Relaxed structures from a DFT study of CH3CH2CH2 adsorbed on N-terminated ε-TaN(10-11)

They can include metastable forms and reference structures, such as a clean host or a free molecule. Learned potentials proposed many of the starting structures, and made any amorphous part.

A slab (C3H7N48Ta48), relaxed in rev-vdW-DF2 with the first 56 atoms held:
106
Lattice="10.7408 0 0 0 10.4199 0 0 0 25" pbc="T T F"
N 3.712 1.023 6
N 9.083 3.628 6
N 3.712 6.233 6
N 9.083 8.838 6
Ta 5.541 0 6.553
Ta 0.17 2.605 6.553
Ta 5.541 5.21 6.553
Ta 0.17 7.815 6.553
Ta 2.224 0 6.961
N 7.594 0.559 6.961
Ta 7.594 2.605 6.961
N 2.224 3.164 6.961
Ta 2.224 5.21 6.961
N 7.594 5.769 6.961
Ta 7.594 7.815 6.961
N 2.224 8.374 6.961
Ta 9.648 0 7.369
Ta 4.277 2.605 7.369
Ta 9.648 5.21 7.369
Ta 4.277 7.815 7.369
N 0.735 1.023 7.922
N 6.106 3.628 7.922
N 0.735 6.233 7.922
N 6.106 8.838 7.922
N 5.292 1.023 8.447
N 10.662 3.628 8.447
N 5.292 6.233 8.447
N 10.662 8.838 8.447
Ta 7.12 0 9
Ta 1.75 2.605 9
Ta 7.12 5.21 9
Ta 1.75 7.815 9
Ta 3.803 0 9.408
N 9.174 0.559 9.408
Ta 9.174 2.605 9.408
N 3.803 3.164 9.408
Ta 3.803 5.21 9.408
N 9.174 5.769 9.408
Ta 9.174 7.815 9.408
N 3.803 8.374 9.408
Ta 0.486 0 9.816
Ta 5.857 2.605 9.816
Ta 0.486 5.21 9.816
Ta 5.857 7.815 9.816
N 2.315 1.023 10.369
N 7.685 3.628 10.369
N 2.315 6.233 10.369
N 7.685 8.838 10.369
N 6.872 1.023 10.894
N 1.501 3.628 10.894
N 6.872 6.233 10.894
N 1.501 8.838 10.894
Ta 8.7 0 11.447
Ta 3.33 2.605 11.447
Ta 8.7 5.21 11.447
Ta 3.33 7.815 11.447
Ta 0.02 2.59 11.848
Ta 5.389 5.197 11.848
N 0.018 0.55 11.86
N 5.383 3.156 11.853
N 0.007 5.758 11.855
Ta 0.017 7.8 11.853
N 5.369 8.368 11.865
Ta 5.39 10.407 11.85
Ta 2.078 -0.001 12.276
Ta 7.44 2.611 12.261
Ta 2.063 5.204 12.264
Ta 7.422 7.812 12.275
N 3.905 1.022 12.791
N 9.278 3.626 12.792
N 3.907 6.234 12.798
N 9.267 8.838 12.799
N 8.419 1.011 13.319
N 3.046 3.605 13.32
N 8.41 6.211 13.339
N 3.032 8.799 13.403
Ta 10.347 0.025 13.931
Ta 4.98 2.603 13.925
Ta 10.344 5.223 13.935
Ta 4.954 7.812 13.936
Ta 6.896 0.004 14.249
Ta 1.454 7.786 14.246
N 1.613 0.601 14.298
Ta 1.503 2.61 14.271
N 7.011 3.195 14.311
Ta 6.867 5.195 14.269
N 1.63 5.78 14.322
N 6.988 8.405 14.33
Ta 9.102 2.635 14.595
Ta 3.732 5.205 14.586
Ta 9.091 7.851 14.599
Ta 3.695 0.045 14.653
N 5.431 0.989 15.119
N 0.003 3.578 15.161
N 5.368 6.159 15.161
N 10.733 8.796 15.16
C 4.366 8.923 16.242
H 3.913 7.931 16.381
H 3.105 0.411 16.541
H 5.416 8.879 16.558
C 3.595 9.935 17.103
H 1.713 8.845 17.258
H 4.301 0.072 17.736
C 2.438 9.351 17.911
H 1.899 10.139 18.458
H 2.825 8.624 18.639

A slab (C3H7N48Ta48), relaxed in rev-vdW-DF2 with the first 56 atoms held:
106
Lattice="10.7408 0 0 0 10.4199 0 0 0 25" pbc="T T F"
N 3.712 1.023 6
N 9.083 3.628 6
N 3.712 6.233 6
N 9.083 8.838 6
Ta 5.541 0 6.553
Ta 0.17 2.605 6.553
Ta 5.541 5.21 6.553
Ta 0.17 7.815 6.553
Ta 2.224 0 6.961
N 7.594 0.559 6.961
Ta 7.594 2.605 6.961
N 2.224 3.164 6.961
Ta 2.224 5.21 6.961
N 7.594 5.769 6.961
Ta 7.594 7.815 6.961
N 2.224 8.374 6.961
Ta 9.648 0 7.369
Ta 4.277 2.605 7.369
Ta 9.648 5.21 7.369
Ta 4.277 7.815 7.369
N 0.735 1.023 7.922
N 6.106 3.628 7.922
N 0.735 6.233 7.922
N 6.106 8.838 7.922
N 5.292 1.023 8.447
N 10.662 3.628 8.447
N 5.292 6.233 8.447
N 10.662 8.838 8.447
Ta 7.12 0 9
Ta 1.75 2.605 9
Ta 7.12 5.21 9
Ta 1.75 7.815 9
Ta 3.803 0 9.408
N 9.174 0.559 9.408
Ta 9.174 2.605 9.408
N 3.803 3.164 9.408
Ta 3.803 5.21 9.408
N 9.174 5.769 9.408
Ta 9.174 7.815 9.408
N 3.803 8.374 9.408
Ta 0.486 0 9.816
Ta 5.857 2.605 9.816
Ta 0.486 5.21 9.816
Ta 5.857 7.815 9.816
N 2.315 1.023 10.369
N 7.685 3.628 10.369
N 2.315 6.233 10.369
N 7.685 8.838 10.369
N 6.872 1.023 10.894
N 1.501 3.628 10.894
N 6.872 6.233 10.894
N 1.501 8.838 10.894
Ta 8.7 0 11.447
Ta 3.33 2.605 11.447
Ta 8.7 5.21 11.447
Ta 3.33 7.815 11.447
Ta 0.02 2.59 11.847
Ta 5.389 5.197 11.848
N 0.018 0.55 11.86
N 5.384 3.156 11.852
N 0.007 5.758 11.855
Ta 0.018 7.799 11.854
N 5.369 8.367 11.868
Ta 5.391 10.406 11.851
Ta 2.078 0 12.274
Ta 7.44 2.61 12.261
Ta 2.062 5.204 12.264
Ta 7.423 7.812 12.276
N 3.905 1.024 12.789
N 9.277 3.625 12.792
N 3.907 6.232 12.799
N 9.269 8.837 12.799
N 8.419 1.009 13.319
N 3.045 3.605 13.319
N 8.412 6.213 13.339
N 3.031 8.8 13.4
Ta 10.349 0.024 13.932
Ta 4.979 2.604 13.924
Ta 10.342 5.222 13.935
Ta 4.949 7.811 13.944
Ta 6.896 0.005 14.251
N 1.613 0.605 14.29
Ta 1.502 2.612 14.269
N 7.011 3.191 14.311
Ta 6.871 5.192 14.267
N 1.627 5.776 14.32
Ta 1.459 7.783 14.251
N 6.989 8.406 14.331
Ta 3.699 0.046 14.648
Ta 9.101 2.633 14.595
Ta 3.729 5.204 14.586
Ta 9.093 7.853 14.6
N 5.426 0.993 15.122
N 0.001 3.577 15.162
N 5.374 6.146 15.159
N 10.739 8.794 15.162
C 4.426 8.927 16.21
H 4.145 7.872 16.342
H 3.047 0.321 16.526
H 5.455 9.063 16.568
C 3.471 9.787 17.044
H 2.539 9.244 17.265
H 4.993 0.551 18.025
C 4.11 10.376 18.302
H 3.405 0.605 18.841
H 4.426 9.566 18.973

A slab (C3H7N48Ta48), relaxed in rev-vdW-DF2 with the first 56 atoms held:
106
Lattice="10.7408 0 0 0 10.4199 0 0 0 25" pbc="T T F"
N 3.712 1.023 6
N 9.083 3.628 6
N 3.712 6.233 6
N 9.083 8.838 6
Ta 5.541 0 6.553
Ta 0.17 2.605 6.553
Ta 5.541 5.21 6.553
Ta 0.17 7.815 6.553
Ta 2.224 0 6.961
N 7.594 0.559 6.961
Ta 7.594 2.605 6.961
N 2.224 3.164 6.961
Ta 2.224 5.21 6.961
N 7.594 5.769 6.961
Ta 7.594 7.815 6.961
N 2.224 8.374 6.961
Ta 9.648 0 7.369
Ta 4.277 2.605 7.369
Ta 9.648 5.21 7.369
Ta 4.277 7.815 7.369
N 0.735 1.023 7.922
N 6.106 3.628 7.922
N 0.735 6.233 7.922
N 6.106 8.838 7.922
N 5.292 1.023 8.447
N 10.662 3.628 8.447
N 5.292 6.233 8.447
N 10.662 8.838 8.447
Ta 7.12 0 9
Ta 1.75 2.605 9
Ta 7.12 5.21 9
Ta 1.75 7.815 9
Ta 3.803 0 9.408
N 9.174 0.559 9.408
Ta 9.174 2.605 9.408
N 3.803 3.164 9.408
Ta 3.803 5.21 9.408
N 9.174 5.769 9.408
Ta 9.174 7.815 9.408
N 3.803 8.374 9.408
Ta 0.486 0 9.816
Ta 5.857 2.605 9.816
Ta 0.486 5.21 9.816
Ta 5.857 7.815 9.816
N 2.315 1.023 10.369
N 7.685 3.628 10.369
N 2.315 6.233 10.369
N 7.685 8.838 10.369
N 6.872 1.023 10.894
N 1.501 3.628 10.894
N 6.872 6.233 10.894
N 1.501 8.838 10.894
Ta 8.7 0 11.447
Ta 3.33 2.605 11.447
Ta 8.7 5.21 11.447
Ta 3.33 7.815 11.447
N 5.377 3.161 11.846
Ta 0.014 7.807 11.844
Ta 5.391 10.401 11.85
N 0.01 0.552 11.856
Ta 0.026 2.594 11.859
Ta 5.379 5.206 11.853
N 0.018 5.766 11.861
N 5.382 8.363 11.857
Ta 7.437 2.6 12.264
Ta 2.082 5.213 12.277
Ta 7.435 7.809 12.264
Ta 2.066 10.417 12.268
N 3.905 1.015 12.791
N 9.273 3.624 12.796
N 3.892 6.248 12.793
N 9.27 8.838 12.794
N 8.412 0.998 13.339
N 8.412 6.207 13.333
N 3.042 8.815 13.333
N 3.057 3.596 13.371
Ta 10.348 0.02 13.935
Ta 5.002 2.604 13.911
Ta 10.355 5.241 13.934
Ta 4.974 7.807 13.931
N 1.637 0.584 14.325
Ta 1.484 2.595 14.282
N 7.008 3.189 14.324
Ta 6.851 5.199 14.255
N 1.597 5.842 14.267
Ta 1.484 7.827 14.259
N 6.998 8.391 14.316
Ta 6.863 10.403 14.266
Ta 3.734 0.021 14.595
Ta 9.104 2.632 14.592
Ta 9.095 7.846 14.594
Ta 3.708 5.165 14.719
N 5.379 0.974 15.154
N 10.726 3.597 15.156
N 5.379 6.166 15.156
N 10.731 8.8 15.161
H 2.948 1.847 16.703
C 2.851 4.62 16.664
H 1.76 4.532 16.782
H 3.061 5.7 16.925
H 4.657 3.596 17.366
C 3.592 3.697 17.641
C 2.953 2.314 17.712
H 1.905 2.373 18.047
H 3.501 1.638 18.384
H 3.584 4.135 18.657

A slab (C3H7N48Ta48), relaxed in rev-vdW-DF2 with the first 56 atoms held:
106
Lattice="10.7408 0 0 0 10.4199 0 0 0 25" pbc="T T F"
N 3.712 1.023 6
N 9.083 3.628 6
N 3.712 6.233 6
N 9.083 8.838 6
Ta 5.541 0 6.553
Ta 0.17 2.605 6.553
Ta 5.541 5.21 6.553
Ta 0.17 7.815 6.553
Ta 2.224 0 6.961
N 7.594 0.559 6.961
Ta 7.594 2.605 6.961
N 2.224 3.164 6.961
Ta 2.224 5.21 6.961
N 7.594 5.769 6.961
Ta 7.594 7.815 6.961
N 2.224 8.374 6.961
Ta 9.648 0 7.369
Ta 4.277 2.605 7.369
Ta 9.648 5.21 7.369
Ta 4.277 7.815 7.369
N 0.735 1.023 7.922
N 6.106 3.628 7.922
N 0.735 6.233 7.922
N 6.106 8.838 7.922
N 5.292 1.023 8.447
N 10.662 3.628 8.447
N 5.292 6.233 8.447
N 10.662 8.838 8.447
Ta 7.12 0 9
Ta 1.75 2.605 9
Ta 7.12 5.21 9
Ta 1.75 7.815 9
Ta 3.803 0 9.408
N 9.174 0.559 9.408
Ta 9.174 2.605 9.408
N 3.803 3.164 9.408
Ta 3.803 5.21 9.408
N 9.174 5.769 9.408
Ta 9.174 7.815 9.408
N 3.803 8.374 9.408
Ta 0.486 0 9.816
Ta 5.857 2.605 9.816
Ta 0.486 5.21 9.816
Ta 5.857 7.815 9.816
N 2.315 1.023 10.369
N 7.685 3.628 10.369
N 2.315 6.233 10.369
N 7.685 8.838 10.369
N 6.872 1.023 10.894
N 1.501 3.628 10.894
N 6.872 6.233 10.894
N 1.501 8.838 10.894
Ta 8.7 0 11.447
Ta 3.33 2.605 11.447
Ta 8.7 5.21 11.447
Ta 3.33 7.815 11.447
Ta 0.02 2.59 11.848
Ta 5.389 5.197 11.847
N 0.018 0.55 11.86
N 5.383 3.156 11.852
N 0.007 5.757 11.855
Ta 0.017 7.799 11.853
N 5.369 8.367 11.868
Ta 5.391 10.406 11.851
Ta 2.078 0 12.274
Ta 7.44 2.61 12.261
Ta 2.062 5.204 12.264
Ta 7.423 7.812 12.276
N 3.905 1.024 12.789
N 9.277 3.625 12.792
N 3.907 6.232 12.799
N 9.269 8.837 12.799
N 8.419 1.009 13.319
N 3.045 3.605 13.319
N 8.411 6.213 13.339
N 3.03 8.8 13.399
Ta 10.349 0.024 13.932
Ta 4.978 2.603 13.924
Ta 10.342 5.222 13.935
Ta 4.949 7.811 13.944
Ta 6.896 0.005 14.251
N 1.614 0.605 14.291
Ta 1.502 2.611 14.269
N 7.01 3.191 14.311
Ta 6.871 5.192 14.267
N 1.627 5.776 14.321
Ta 1.459 7.782 14.252
N 6.989 8.405 14.331
Ta 3.699 0.045 14.647
Ta 9.101 2.633 14.595
Ta 3.731 5.204 14.586
Ta 9.093 7.853 14.6
N 5.427 0.992 15.123
N 0.001 3.577 15.162
N 5.374 6.147 15.159
N 10.739 8.794 15.162
C 4.423 8.925 16.211
H 4.135 7.872 16.341
H 3.05 0.325 16.526
H 5.454 9.055 16.568
C 3.473 9.791 17.045
H 2.54 9.251 17.271
H 5 0.553 18.022
C 4.117 10.38 18.3
H 3.415 0.609 18.843
H 4.434 9.569 18.971

A slab (C3H7N48Ta48), relaxed in rev-vdW-DF2 with the first 56 atoms held:
106
Lattice="10.7408 0 0 0 10.4199 0 0 0 25" pbc="T T F"
N 3.712 1.023 6
N 9.083 3.628 6
N 3.712 6.233 6
N 9.083 8.838 6
Ta 5.541 0 6.553
Ta 0.17 2.605 6.553
Ta 5.541 5.21 6.553
Ta 0.17 7.815 6.553
Ta 2.224 0 6.961
N 7.594 0.559 6.961
Ta 7.594 2.605 6.961
N 2.224 3.164 6.961
Ta 2.224 5.21 6.961
N 7.594 5.769 6.961
Ta 7.594 7.815 6.961
N 2.224 8.374 6.961
Ta 9.648 0 7.369
Ta 4.277 2.605 7.369
Ta 9.648 5.21 7.369
Ta 4.277 7.815 7.369
N 0.735 1.023 7.922
N 6.106 3.628 7.922
N 0.735 6.233 7.922
N 6.106 8.838 7.922
N 5.292 1.023 8.447
N 10.662 3.628 8.447
N 5.292 6.233 8.447
N 10.662 8.838 8.447
Ta 7.12 0 9
Ta 1.75 2.605 9
Ta 7.12 5.21 9
Ta 1.75 7.815 9
Ta 3.803 0 9.408
N 9.174 0.559 9.408
Ta 9.174 2.605 9.408
N 3.803 3.164 9.408
Ta 3.803 5.21 9.408
N 9.174 5.769 9.408
Ta 9.174 7.815 9.408
N 3.803 8.374 9.408
Ta 0.486 0 9.816
Ta 5.857 2.605 9.816
Ta 0.486 5.21 9.816
Ta 5.857 7.815 9.816
N 2.315 1.023 10.369
N 7.685 3.628 10.369
N 2.315 6.233 10.369
N 7.685 8.838 10.369
N 6.872 1.023 10.894
N 1.501 3.628 10.894
N 6.872 6.233 10.894
N 1.501 8.838 10.894
Ta 8.7 0 11.447
Ta 3.33 2.605 11.447
Ta 8.7 5.21 11.447
Ta 3.33 7.815 11.447
N 0.002 0.56 11.845
Ta 5.386 5.199 11.844
Ta 0.021 7.798 11.85
Ta 0.013 2.602 11.853
N 5.393 3.16 11.858
N 0.013 5.758 11.855
N 5.378 8.361 11.854
Ta 5.393 10.403 11.854
Ta 7.459 2.605 12.279
Ta 2.068 5.209 12.262
Ta 7.435 7.808 12.261
Ta 2.063 10.418 12.27
N 3.903 1.021 12.799
N 9.262 3.634 12.807
N 3.901 6.23 12.792
N 9.277 8.833 12.789
N 3.048 3.608 13.323
N 8.415 6.211 13.32
N 3.042 8.813 13.341
N 8.427 0.988 13.427
Ta 4.987 2.632 13.93
Ta 10.346 5.199 13.929
Ta 4.971 7.824 13.934
Ta 10.37 10.386 13.903
Ta 1.505 2.599 14.25
Ta 6.842 10.383 14.25
N 1.63 0.584 14.331
N 6.965 3.24 14.254
Ta 6.864 5.229 14.259
N 1.631 5.787 14.315
Ta 1.505 7.791 14.271
N 7.004 8.375 14.321
Ta 3.735 0.03 14.597
Ta 3.725 5.235 14.595
Ta 9.101 7.826 14.586
Ta 9.05 2.641 14.745
N 0.039 3.574 15.146
N 5.38 0.976 15.152
N 5.362 6.186 15.164
N 0.007 8.785 15.155
H 9.839 1.222 16.031
C 8.337 2.643 16.841
H 7.29 2.347 16.972
C 9.335 1.569 17.086
H 7.919 10.338 17.127
H 8.557 3.608 17.31
H 10.245 1.929 17.588
H 9.576 9.879 17.611
C 8.822 0.258 17.664
H 8.538 0.414 18.715
